Relaxed structures from a DFT study of SF6 adsorbed on bare monoclinic HfO2(-111)

They can include metastable forms and reference structures, such as a clean host or a free molecule. Learned potentials proposed many of the starting structures, and made any amorphous part.

A slab (F6Hf36O72S), relaxed in r2SCAN+rVV10 with the first 36 atoms held:
115
Lattice="11.8704 0 0 -4.9449 11.0328 0 0 0 30" pbc="T T F"
O 7.925 3.174 5
O 2.319 6.852 5
O -3.286 10.529 5
O 10.59 0.415 5.448
O 4.985 4.093 5.448
O -0.62 7.771 5.448
O 4.385 0.5 5.553
O -1.22 4.177 5.553
O 5.045 7.855 5.553
O 8.164 0.628 5.949
Hf 9.442 2.306 5.904
O 2.559 4.306 5.949
Hf 3.837 5.984 5.904
O -3.046 7.983 5.949
Hf -1.768 9.662 5.904
O 1.771 1.988 6.135
O 8.036 5.665 6.135
O 2.431 9.343 6.135
Hf 3.791 2.556 6.16
Hf -1.815 6.234 6.16
Hf 4.451 9.911 6.16
Hf 6.25 0.095 6.445
Hf 0.579 0.316 6.425
Hf 0.645 3.773 6.445
Hf 6.844 3.994 6.425
Hf 6.91 7.45 6.445
Hf 1.239 7.671 6.425
O 5.826 2.099 6.943
O 0.221 5.776 6.943
O 6.486 9.454 6.943
O -0.571 2.208 7.154
O 5.695 5.886 7.154
O 0.089 9.564 7.154
O 8.513 3.061 7.492
O 2.908 6.738 7.492
O -2.697 10.416 7.492
O 3.737 2.893 8.131
O -1.867 6.573 8.13
O 4.397 10.251 8.13
O 6.637 0.182 8.496
O 1.032 3.86 8.496
O 7.297 7.537 8.497
O 0.225 0.263 8.735
O 6.491 3.94 8.733
O 0.885 7.618 8.733
Hf 5.487 2.023 9.032
Hf -0.119 5.701 9.032
Hf 6.145 9.38 9.035
O 4.214 0.431 9.197
O -1.393 4.109 9.187
O 4.875 7.784 9.195
Hf -0.287 2.24 9.273
Hf 5.979 5.918 9.273
Hf 0.374 9.595 9.274
Hf 8.539 3.541 9.499
Hf 2.934 7.217 9.5
Hf -2.671 10.892 9.501
O 9.645 1.672 9.585
O 4.037 5.348 9.576
O -1.564 9.025 9.578
Hf 8.373 0.076 9.744
Hf 2.767 3.756 9.741
Hf -2.839 7.433 9.742
O 1.762 1.838 10.042
O 8.027 5.518 10.042
O 2.422 9.194 10.042
O 7.221 1.919 10.278
O 1.615 5.596 10.279
O -3.985 9.273 10.276
O 4.517 2.885 10.645
O -1.091 6.557 10.646
O 5.163 10.23 10.642
O -0.251 2.752 11.275
O 6.003 6.392 11.282
O 0.405 10.08 11.281
O 8.822 3.577 11.619
O 3.219 7.247 11.618
O -2.376 10.925 11.622
O 8.034 0.005 11.837
O 2.43 3.682 11.831
O -3.18 7.362 11.832
Hf 1.411 1.787 12.333
Hf 7.608 2.011 12.328
Hf 7.675 5.466 12.35
Hf 2.004 5.684 12.33
Hf 2.072 9.14 12.348
Hf -3.603 9.365 12.33
O 0.206 0.125 12.541
Hf 4.463 3.223 12.615
O 6.483 3.795 12.644
Hf -1.141 6.904 12.615
O 0.878 7.47 12.629
Hf 5.121 10.581 12.619
O 5.695 1.477 12.835
O 6.351 8.833 12.813
Hf -1.188 3.476 12.868
O 0.096 5.154 12.855
Hf 5.074 7.155 12.866
Hf -0.526 10.829 12.869
O 9.469 1.614 13.221
O 3.866 5.282 13.227
O -1.728 8.953 13.218
O 3.265 1.685 13.328
O -2.337 5.365 13.328
O 3.926 9.032 13.329
O 0.319 2.579 13.771
O 6.594 6.292 13.776
O 0.99 9.957 13.775
F -3.915 9.943 15.125
F 5.853 10.77 15.142
F 6.271 8.716 15.904
S 6.832 10.137 16.241
F 0.466 0.533 16.529
F -4.074 9.521 17.307
F 5.719 10.336 17.322

A slab (F6Hf36O72S), relaxed in r2SCAN+rVV10 with the first 36 atoms held:
115
Lattice="11.8704 0 0 -4.9449 11.0328 0 0 0 30" pbc="T T F"
O 7.925 3.174 5
O 2.319 6.852 5
O -3.286 10.529 5
O 10.59 0.415 5.448
O 4.985 4.093 5.448
O -0.62 7.771 5.448
O 4.385 0.5 5.553
O -1.22 4.177 5.553
O 5.045 7.855 5.553
O 8.164 0.628 5.949
Hf 9.442 2.306 5.904
O 2.559 4.306 5.949
Hf 3.837 5.984 5.904
O -3.046 7.983 5.949
Hf -1.768 9.662 5.904
O 1.771 1.988 6.135
O 8.036 5.665 6.135
O 2.431 9.343 6.135
Hf 3.791 2.556 6.16
Hf -1.815 6.234 6.16
Hf 4.451 9.911 6.16
Hf 6.25 0.095 6.445
Hf 0.579 0.316 6.425
Hf 0.645 3.773 6.445
Hf 6.844 3.994 6.425
Hf 6.91 7.45 6.445
Hf 1.239 7.671 6.425
O 5.826 2.099 6.943
O 0.221 5.776 6.943
O 6.486 9.454 6.943
O -0.571 2.208 7.154
O 5.695 5.886 7.154
O 0.089 9.564 7.154
O 8.513 3.061 7.492
O 2.908 6.738 7.492
O -2.697 10.416 7.492
O 3.735 2.889 8.13
O -1.87 6.565 8.132
O 4.397 10.247 8.131
O 6.636 0.18 8.498
O 1.03 3.859 8.496
O 7.296 7.535 8.497
O 0.225 0.261 8.733
O 6.49 3.939 8.733
O 0.885 7.616 8.733
Hf 5.486 2.024 9.035
Hf -0.119 5.699 9.033
Hf 6.146 9.378 9.033
O 4.217 0.428 9.21
O -1.39 4.106 9.205
O 4.875 7.785 9.2
Hf -0.286 2.237 9.274
Hf 5.977 5.915 9.274
Hf 0.374 9.591 9.274
Hf 8.538 3.534 9.501
Hf 2.933 7.216 9.5
Hf -2.671 10.892 9.5
O 9.645 1.668 9.576
O 4.035 5.35 9.573
O -1.571 9.023 9.568
Hf 8.37 0.076 9.744
Hf 2.766 3.754 9.742
Hf -2.839 7.43 9.742
O 1.763 1.836 10.042
O 8.026 5.511 10.045
O 2.424 9.193 10.042
O 7.225 1.918 10.278
O 1.615 5.595 10.28
O -3.99 9.272 10.279
O 4.511 2.896 10.636
O -1.086 6.566 10.646
O 5.176 10.239 10.645
O -0.257 2.712 11.284
O 6.001 6.39 11.284
O 0.387 10.031 11.287
O 8.821 3.563 11.626
O 3.213 7.247 11.621
O -2.389 10.921 11.621
O 2.428 3.676 11.835
O -3.181 7.352 11.83
O 3.082 11.031 11.834
Hf 7.607 2.001 12.338
Hf 7.672 5.455 12.345
Hf 2.003 5.681 12.333
Hf -3.604 9.355 12.331
Hf 1.409 1.78 12.353
Hf 2.066 9.136 12.355
O 0.219 0.107 12.643
Hf 4.46 3.213 12.611
O 6.48 3.782 12.626
Hf -1.143 6.895 12.617
Hf 5.123 10.574 12.614
O 5.669 1.458 12.742
O 0.879 7.463 12.666
O 0.087 5.146 12.825
O 6.355 8.822 12.834
Hf -1.188 3.466 12.868
Hf 5.073 7.145 12.872
Hf -0.536 10.823 12.864
O 9.493 1.589 13.208
O 3.864 5.281 13.229
O -1.744 8.948 13.229
O 3.265 1.679 13.338
O -2.34 5.359 13.329
O 3.928 9.036 13.331
O 0.329 2.601 13.778
O 6.59 6.271 13.776
O 0.991 9.976 13.778
F 7.214 1.852 15.092
F 5.563 3.337 15.408
F 7.697 3.987 15.496
S 6.843 2.901 16.238
F 5.988 1.794 16.946
F 8.108 2.449 17.046
F 6.47 3.931 17.352

A slab (F6Hf36O72S), relaxed in r2SCAN+rVV10 with the first 36 atoms held:
115
Lattice="11.8704 0 0 -4.9449 11.0328 0 0 0 30" pbc="T T F"
O 7.925 3.174 5
O 2.319 6.852 5
O -3.286 10.529 5
O 10.59 0.415 5.448
O 4.985 4.093 5.448
O -0.62 7.771 5.448
O 4.385 0.5 5.553
O -1.22 4.177 5.553
O 5.045 7.855 5.553
O 8.164 0.628 5.949
Hf 9.442 2.306 5.904
O 2.559 4.306 5.949
Hf 3.837 5.984 5.904
O -3.046 7.983 5.949
Hf -1.768 9.662 5.904
O 1.771 1.988 6.135
O 8.036 5.665 6.135
O 2.431 9.343 6.135
Hf 3.791 2.556 6.16
Hf -1.815 6.234 6.16
Hf 4.451 9.911 6.16
Hf 6.25 0.095 6.445
Hf 0.579 0.316 6.425
Hf 0.645 3.773 6.445
Hf 6.844 3.994 6.425
Hf 6.91 7.45 6.445
Hf 1.239 7.671 6.425
O 5.826 2.099 6.943
O 0.221 5.776 6.943
O 6.486 9.454 6.943
O -0.571 2.208 7.154
O 5.695 5.886 7.154
O 0.089 9.564 7.154
O 8.513 3.061 7.492
O 2.908 6.738 7.492
O -2.697 10.416 7.492
O 3.736 2.894 8.133
O -1.869 6.569 8.131
O 4.397 10.249 8.13
O 6.635 0.183 8.496
O 1.033 3.858 8.498
O 7.297 7.536 8.496
O 0.226 0.262 8.734
O 6.49 3.94 8.733
O 0.884 7.617 8.733
Hf 5.483 2.026 9.037
Hf -0.119 5.699 9.032
Hf 6.146 9.378 9.032
O 4.213 0.43 9.199
O -1.391 4.107 9.197
O 4.874 7.786 9.194
Hf -0.287 2.24 9.274
Hf 5.978 5.916 9.274
Hf 0.373 9.595 9.273
Hf 8.539 3.539 9.5
Hf 2.933 7.218 9.498
Hf -2.672 10.892 9.5
O 9.644 1.67 9.577
O 4.037 5.349 9.58
O -1.569 9.023 9.574
Hf 8.37 0.077 9.74
Hf 2.771 3.752 9.749
Hf -2.84 7.431 9.742
O 1.761 1.838 10.046
O 8.026 5.515 10.043
O 2.421 9.197 10.036
O 7.222 1.918 10.276
O 1.616 5.594 10.278
O -3.992 9.27 10.278
O -1.09 6.56 10.646
O 5.174 10.237 10.645
O 4.514 2.883 10.652
O -0.262 2.72 11.283
O 6.006 6.404 11.28
O 0.397 10.068 11.282
O 8.826 3.57 11.621
O 3.211 7.259 11.615
O -2.391 10.917 11.616
O 8.03 0.002 11.83
O 2.428 3.68 11.844
O -3.179 7.356 11.832
Hf 1.408 1.781 12.345
Hf 7.606 2.006 12.326
Hf 7.671 5.462 12.348
Hf 2 5.689 12.326
Hf 2.067 9.142 12.348
Hf -3.605 9.358 12.33
O 0.214 0.113 12.636
Hf 4.46 3.22 12.636
O 6.48 3.791 12.618
Hf -1.145 6.898 12.616
O 0.874 7.47 12.641
Hf 5.121 10.577 12.615
O 5.693 1.471 12.827
O 0.088 5.152 12.839
O 6.354 8.83 12.84
Hf -1.19 3.472 12.872
Hf 5.07 7.151 12.867
Hf -0.533 10.825 12.868
O 9.47 1.601 13.226
O 3.861 5.303 13.213
O -1.742 8.955 13.227
O 3.261 1.664 13.318
O -2.341 5.361 13.329
O 3.925 9.041 13.328
O 0.329 2.601 13.776
O 6.583 6.272 13.776
O 0.986 9.959 13.775
F 4.94 3.342 15.131
F 2.747 3.644 15.531
S 4.013 3.52 16.446
F 4.229 5.069 16.362
F 3.826 1.964 16.492
F 5.306 3.388 17.324
F 3.131 3.687 17.727
